Relaxed crystal structures

VSi2 (P6222), relaxed in r2SCAN:
{"group": "P6_222", "cell": {"a": 4.53, "c": 6.325}, "sites": [["V", "3d", 0.5, 0, 0.5], ["Si", "6j", 0.1626, 0.3252, 0.5]]}

VSi2 (P6222), no spin, relaxed in r2SCAN:
{"group": "P6_222", "cell": {"a": 4.53, "c": 6.325}, "sites": [["V", "3d", 0.5, 0, 0.5], ["Si", "6j", 0.1626, 0.3252, 0.5]]}

V4SiB4 (Immm), relaxed in r2SCAN:
{"group": "Immm", "cell": {"a": 3.069, "b": 18.417, "c": 2.966}, "sites": [["Si", "2a", 0, 0, 0], ["V", "4g", 0, 0.5779, 0], ["V", "4h", 0, 0.7051, 0.5], ["B", "4g", 0, 0.1162, 0], ["B", "4h", 0, 0.1689, 0.5]]}

VSi2 (I4/mmm), relaxed in r2SCAN:
{"group": "I4/mmm", "cell": {"a": 3.119, "c": 7.745}, "sites": [["V", "2a", 0, 0, 0], ["Si", "4e", 0, 0, 0.3354]]}

V2Be3Si (R-3m), relaxed in r2SCAN:
{"group": "R-3m", "cell": {"a": 4.378, "c": 11.006}, "sites": [["V", "6c", 0, 0, 0.3737], ["Be", "9d", 0.5, 0, 0.5], ["Si", "3a", 0, 0, 0]]}

VBe2 (Fd-3m), relaxed in r2SCAN:
{"group": "Fd-3m", "origin": 2, "cell": {"a": 6.135}, "sites": [["V", "8a", 0.125, 0.125, 0.125], ["Be", "16d", 0.5, 0.5, 0.5]]}

V3SiB4 (P-6m2), relaxed in r2SCAN:
{"group": "P-6m2", "cell": {"a": 2.988, "c": 9.499}, "sites": [["Si", "1c", "1/3", "2/3", 0], ["V", "2g", 0, 0, 0.189], ["V", "1b", 0, 0, 0.5], ["B", "2h", "1/3", "2/3", 0.3407], ["B", "2i", "2/3", "1/3", 0.3385]]}

V3SiB4 (R-3m), relaxed in r2SCAN:
{"group": "R-3m", "cell": {"a": 2.956, "c": 29.868}, "sites": [["Si", "3a", 0, 0, 0], ["V", "3b", 0, 0, 0.5], ["V", "6c", 0, 0, 0.4004], ["B", "6c", 0, 0, 0.1156], ["B", "6c", 0, 0, 0.2183]]}

VBeSi (P63/mmc), relaxed in r2SCAN:
{"group": "P6_3/mmc", "cell": {"a": 3.639, "c": 5.913}, "sites": [["V", "2a", 0, 0, 0], ["Be", "2c", "1/3", "2/3", 0.25], ["Si", "2d", "1/3", "2/3", 0.75]]}

V2SiB2 (P-6m2), relaxed in r2SCAN:
{"group": "P-6m2", "cell": {"a": 2.972, "c": 6.571}, "sites": [["Si", "1c", "1/3", "2/3", 0], ["V", "2g", 0, 0, 0.278], ["B", "1d", "1/3", "2/3", 0.5], ["B", "1f", "2/3", "1/3", 0.5]]}
